Relaxed structures: amorphous Co68Zr17Fe15

A learned potential made each cell by melting and quenching, and DFT then relaxed it at 0 K.

A cell of the glass, with its volume free (68 Co, 15 Fe and 17 Zr atoms), relaxed in r2SCAN:
100
Lattice="10.8915 0 0 0 10.8915 0 0 0 10.8915" pbc="T T T"
Co 6.411 7.038 0.069
Co 6.589 3.098 0.406
Zr 1.725 5.848 0.421
Zr 1.544 9.228 0.364
Fe 9.788 9.606 0.357
Co 0.059 1.136 0.627
Co 2.521 3.443 0.647
Co 10.7 7.371 0.671
Co 7.491 5.18 0.852
Co 9.764 5.182 0.942
Zr 4.63 5.006 1.163
Zr 7.32 9.426 1.265
Zr 4.359 8.32 1.42
Co 3.214 0.037 1.473
Co 8.955 2.955 1.499
Co 8.63 7.245 1.578
Co 4.617 2.208 1.818
Co 6.954 1.354 1.914
Co 0.462 3.684 1.931
Co 9.185 0.331 2.046
Co 2.153 2.001 2.283
Fe 6.487 6.797 2.515
Co 2.046 7.325 2.482
Fe 0.986 10.866 2.533
Fe 5.199 10.791 2.752
Co 10.855 6.013 2.914
Co 10.707 1.838 3.125
Zr 6.679 4.03 3.144
Zr 10.441 8.67 3.092
Fe 2.002 4.87 3.172
Co 8.521 5.956 3.506
Fe 8.382 1.889 3.731
Fe 3.909 3.362 3.707
Fe 9.736 3.99 3.697
Co 5.755 8.688 3.734
Co 8.018 8.273 3.804
Co 7.444 10.603 3.758
Co 3.427 0.953 3.906
Zr 2.824 9.258 3.991
Zr 4.154 6.309 4.087
Co 5.87 1.86 4.231
Co 1.607 2.88 4.424
Co 9.808 10.842 4.462
Fe 1.293 6.933 4.81
Co 1.243 0.486 4.899
Co 9.814 7.049 5.227
Co 7.589 3.39 5.455
Fe 0.552 4.794 5.509
Co 5.245 4.093 5.584
Zr 7.055 6.641 5.648
Co 2.932 4.503 5.675
Co 4.664 8.24 5.739
Zr 5.458 10.641 5.654
Fe 8.326 9.428 5.806
Co 7.791 0.973 5.869
Zr 10.251 2.172 5.879
Co 3.582 1.924 5.988
Co 9.17 4.905 5.96
Zr 0.238 9.226 6.4
Co 2.969 10.332 6.351
Co 2.49 7.846 6.612
Co 5.888 2.176 6.764
Co 1.72 2.883 7.087
Co 1.188 0.652 7.32
Co 0.093 6.617 7.252
Co 6.603 8.802 7.313
Zr 4.514 6.204 7.402
Co 9.248 0.095 7.502
Co 6.732 4.472 7.49
Co 1.956 5.304 7.604
Co 8.925 7.966 7.592
Fe 8.327 2.66 7.75
Co 4.048 3.465 7.84
Co 10.617 4.188 7.874
Co 4.353 9.104 7.961
Fe 6.8 0.22 8.13
Co 4.235 0.827 8.103
Co 8.719 5.656 8.077
Co 2.039 9.619 8.481
Co 6.832 6.919 8.627
Co 10.615 2.019 8.699
Co 2.116 7.304 8.853
Co 6.289 2.537 8.995
Co 10.767 8.169 9.234
Fe 10.828 10.565 9.217
Co 1.748 3.755 9.269
Co 8.337 9.487 9.278
Co 3.51 5.179 9.621
Co 10.638 5.776 9.575
Co 5.942 4.925 9.68
Co 6.075 9.062 9.729
Co 8.458 4.021 9.791
Zr 2.211 1.247 9.887
Co 4.316 7.287 9.884
Co 3.697 9.721 10.05
Co 4.293 2.973 10.127
Co 8.716 7.111 10.123
Zr 8.535 1.199 10.293
Fe 10.737 3.401 10.555
Zr 5.335 0.55 10.734

A cell of the glass, with its volume free (68 Co, 15 Fe and 17 Zr atoms), relaxed in r2SCAN:
100
Lattice="10.8875 0 0 0 10.8875 0 0 0 10.8875" pbc="T T T"
Co 10.068 1.896 0.038
Co 3.93 6.869 0.001
Zr 1.408 0.199 0.088
Co 8.198 3.559 0.249
Co 3.909 9.539 0.164
Co 9.533 10.457 0.255
Co 5.677 2.933 0.479
Co 1.347 3.136 0.464
Co 0.408 8.67 0.495
Fe 3.457 4.476 0.704
Co 5.418 0.525 0.818
Co 5.655 5.4 0.826
Co 9.308 5.722 1.232
Zr 1.174 6.126 1.151
Co 3.458 2.212 1.374
Fe 7.296 7.051 1.405
Fe 7.458 9.933 1.392
Co 7.841 1.528 1.689
Co 2.509 8.387 1.687
Co 5.228 8.348 1.784
Zr 10.038 3.392 2.302
Fe 7.162 4.13 2.254
Co 9.864 0.487 2.382
Co 1.163 1.674 2.387
Co 3.673 6.36 2.418
Zr 9.595 8.322 2.441
Co 2.006 3.994 2.536
Co 0.858 9.94 2.496
Zr 3.353 10.719 2.577
Co 4.513 4.229 2.956
Zr 5.624 1.906 3.151
Co 5.977 6.209 3.186
Co 5.951 10.269 3.222
Co 10.828 5.581 3.434
Co 8.377 5.885 3.406
Co 7.24 8.303 3.649
Co 1.289 7.585 3.708
Co 3.093 2.409 3.9
Co 8.186 10.737 3.902
Co 8.086 2.354 4.05
Co 2.416 5.425 4.236
Zr 4.33 8.187 4.287
Co 10.321 1.57 4.409
Co 1.545 0.736 4.505
Co 6.575 4.202 4.534
Fe 10.464 9.845 4.464
Fe 1.038 3.365 4.685
Co 9.683 7.242 4.816
Co 2.02 9.456 4.807
Co 4.276 0.193 5.01
Co 4.539 5.617 5.105
Zr 9.352 4.268 5.445
Fe 4.663 3.208 5.519
Fe 6.291 9.531 5.503
Co 6.53 1.021 5.624
Co 0.644 5.834 5.71
Zr 7.062 6.682 5.813
Co 2.623 7.057 5.964
Co 0.448 8.262 6.125
Fe 8.918 1.362 6.222
Zr 8.737 9.441 6.419
Co 0.26 10.834 6.48
Zr 2.714 1.469 6.629
Co 7.142 3.166 6.58
Co 0.206 2.429 6.772
Co 4.834 7.568 6.854
Zr 2.621 4.447 7.143
Co 9.736 6.748 7.105
Co 5.478 4.801 7.161
Fe 4.929 10.568 7.208
Zr 2.568 9.247 7.38
Co 8.055 5.19 7.676
Co 7.337 0.542 7.814
Co 1.218 6.803 7.935
Fe 6.513 8.875 7.872
Fe 10.76 4.853 8.018
Zr 5.317 2.219 8.293
Co 3.473 6.551 8.434
Co 1.293 0.592 8.509
Zr 8.934 2.946 8.54
Fe 9.834 0.606 8.642
Co 8.352 7.598 8.608
Zr 10.67 9.047 8.837
Co 0.817 2.77 9.024
Co 4.441 8.646 9.05
Zr 6.077 6.464 9.139
Co 3.509 0.247 9.182
Co 6.673 3.982 9.402
Co 4.299 4.515 9.464
Co 8.106 9.852 9.454
Fe 5.786 10.604 9.56
Co 1.883 5.078 9.698
Co 3.036 2.553 9.776
Co 10.612 6.607 9.822
Co 8.515 5.57 9.941
Co 2.105 7.926 9.944
Fe 7.607 1.238 10.31
Co 10.477 4.326 10.465
Co 6.388 8.588 10.613
Co 8.894 8.01 10.829

A cell of the glass, with its volume free (68 Co, 15 Fe and 17 Zr atoms), relaxed in r2SCAN:
100
Lattice="10.9028 0 0 0 10.9028 0 0 0 10.9028" pbc="T T T"
Fe 7.302 10.735 0.144
Co 8.468 4.057 0.218
Co 4.808 5.968 0.237
Co 7.339 6.128 0.448
Co 2.875 0.881 0.604
Co 6.215 8.147 0.804
Fe 9.664 6.007 0.905
Co 4.915 10.122 0.931
Co 2.656 6.973 1.108
Fe 6.176 4.208 1.229
Co 2.602 9.587 1.222
Co 9.275 10.119 1.252
Zr 0.123 8.307 1.374
Co 1.975 2.819 1.51
Zr 5.097 1.733 1.835
Co 3.895 4.559 1.809
Co 7.779 2.489 1.996
Co 10.076 3.283 1.96
Co 0.56 0.208 2.071
Co 8.396 7.636 2.117
Co 4.346 8.135 2.282
Zr 1.049 5.211 2.361
Co 6.109 6.573 2.693
Co 9.385 0.898 2.91
Zr 7.119 9.828 2.875
Co 2.528 0.877 3.114
Zr 8.177 4.883 3.12
Co 4.414 10.325 3.279
Co 3.152 3.266 3.503
Co 5.567 3.836 3.523
Co 0.675 2.526 3.577
Co 10.268 7.004 3.552
Co 6.885 1.365 3.731
Zr 2.008 8.975 3.675
Co 9.802 9.405 3.873
Zr 3.672 5.987 4.002
Co 4.608 1.656 4.427
Co 9.213 2.683 4.381
Co 7.94 7.339 4.372
Co 10.422 4.861 4.533
Fe 0.302 0.383 4.803
Zr 5.313 8.326 4.897
Co 1.758 4.363 5.031
Co 6.301 5.544 5.022
Co 8.419 0.396 5.124
Co 1.215 6.816 5.095
Fe 2.325 1.927 5.274
Fe 3.357 10.608 5.465
Co 5.919 10.869 5.6
Co 4.151 4.009 5.725
Zr 6.753 2.816 5.789
Co 7.826 9.22 5.789
Co 0.123 2.824 5.947
Co 1.148 9.322 6.079
Fe 8.838 4.56 6.291
Zr 9.931 7.577 6.293
Co 4.266 1.916 6.704
Co 9.167 1.88 6.706
Co 4.823 6.429 6.701
Fe 7.301 6.914 6.661
Co 0.214 5.14 6.78
Fe 2.556 5.802 6.786
Co 9.841 10.306 6.752
Co 5.997 8.986 7.237
Fe 1.904 0.532 7.332
Fe 2.016 3.228 7.257
Co 6.601 4.819 7.433
Zr 3.293 8.51 7.548
Co 4.698 10.844 7.726
Co 1.015 7.136 8.026
Zr 7.467 0.433 8.167
Co 8.244 8.585 8.179
Co 10.611 0.992 8.326
Co 10.369 3.375 8.308
Co 0.646 9.635 8.326
Co 5.792 2.49 8.426
Co 8.106 3.143 8.485
Zr 4.107 4.413 8.519
Co 3.538 1.724 8.85
Co 1.271 4.873 8.837
Zr 9.146 5.734 8.972
Zr 6.028 7.011 9.07
Co 3.009 6.554 9.403
Co 10.321 8.016 9.537
Co 9.409 10.182 9.499
Co 5.764 9.528 9.581
Fe 3.105 10.39 9.652
Zr 1.476 2.284 9.845
Co 6.471 4.452 9.804
Fe 5.228 0.82 10.115
Co 1.798 8.463 10.061
Co 0.759 6.376 10.518
Co 6.951 2.269 10.58
Co 4.078 8.257 10.626
Fe 0.636 10.518 10.635
Co 4.339 3.107 10.718
Fe 8.308 8.275 10.659
Zr 9.522 1.611 10.791
Co 10.883 4.171 10.833
Co 2.495 4.717 10.89

A cell of the glass, with its volume free (68 Co, 15 Fe and 17 Zr atoms), relaxed in r2SCAN:
100
Lattice="10.8986 0 0 0 10.8986 0 0 0 10.8986" pbc="T T T"
Co 7.907 9.235 0.031
Co 2.54 3.476 0.162
Co 4.791 2.459 0.273
Co 10.494 10.322 0.387
Co 6.009 10.817 0.516
Zr 7.4 6.531 0.566
Co 4.06 9.44 0.658
Co 10.326 6.045 1.002
Fe 1.323 1.594 1.114
Co 8.911 4.184 1.077
Co 0.885 8.237 1.055
Co 3.638 0.883 1.303
Fe 9.863 1.857 1.378
Zr 2.23 5.765 1.406
Co 4.843 4.369 1.497
Zr 7.162 2.152 1.55
Fe 4.77 7.154 1.568
Fe 6.456 8.944 1.932
Co 8.292 10.692 1.857
Co 0.131 4.067 2.239
Fe 1.87 10.254 2.217
Zr 9.41 8.325 2.253
Co 2.787 3.227 2.446
Co 6.897 4.609 2.516
Co 2.807 8.14 2.503
Co 10.532 10.672 2.805
Co 4.486 10.154 2.87
Co 9.028 5.688 2.971
Co 4.892 2.528 3.086
Co 7.029 7.002 3.22
Co 0.375 6.418 3.28
Co 6.492 0.202 3.388
Co 8.995 3.339 3.456
Co 3.036 0.983 3.561
Co 0.681 8.692 3.746
Zr 0.59 1.97 3.836
Co 4.797 8.02 3.835
Fe 8.773 0.995 3.904
Zr 4.639 5.422 3.95
Co 1.76 4.603 4.091
Co 6.932 2.479 4.163
Fe 7.789 9.278 4.154
Co 2.429 6.891 4.423
Co 7.475 5.007 4.747
Co 3.021 2.848 4.901
Co 9.135 7.246 4.87
Co 4.926 0.921 4.99
Zr 2.694 9.689 5.103
Zr 10.366 4.697 5.27
Fe 5.774 9.506 5.335
Co 6.554 7.243 5.409
Zr 10.047 10.018 5.707
Co 7.417 0.436 5.911
Zr 5.43 3.354 5.946
Fe 0.719 7.446 5.904
Co 9.874 1.838 6.001
Co 1.111 0.625 6.105
Fe 4.04 7.523 6.128
Co 8.03 3.075 6.166
Co 1.021 3.028 6.478
Zr 2.674 5.074 6.631
Fe 8.01 8.64 6.695
Co 5.439 5.71 6.794
Co 4.949 10.624 7.044
Zr 8.204 5.826 7.132
Zr 3.11 1.501 7.21
Co 0.99 9.553 7.361
Co 6.088 1.638 7.563
Co 5.917 7.954 7.625
Co 9.87 3.439 7.933
Co 8.508 1.404 8.037
Co 0.292 5.306 7.989
Co 1.827 7.258 8.025
Fe 10.216 7.575 8.009
Co 7.386 3.688 8.348
Fe 4.139 6.703 8.56
Zr 3.372 9.373 8.559
Co 1.611 3.319 8.747
Zr 6.851 10.21 8.695
Co 9.487 9.704 8.829
Zr 0.195 0.954 8.867
Zr 4.62 3.686 8.94
Co 6.372 5.89 9.045
Co 7.888 7.734 8.971
Co 2.437 5.334 9.499
Fe 4.658 0.607 9.599
Co 9.164 5.365 9.623
Co 0.789 8.876 9.577
Co 6.69 1.897 9.796
Co 2.638 1.529 9.888
Co 0.578 6.502 9.991
Co 8.903 2.89 10.055
Co 5.535 8.182 10.21
Fe 8.611 0.558 10.452
Co 0.211 4.059 10.539
Co 2.847 7.66 10.527
Co 9.719 7.9 10.471
Co 4.59 5.715 10.642
Co 6.77 4.143 10.662
Co 2.054 10.357 10.767
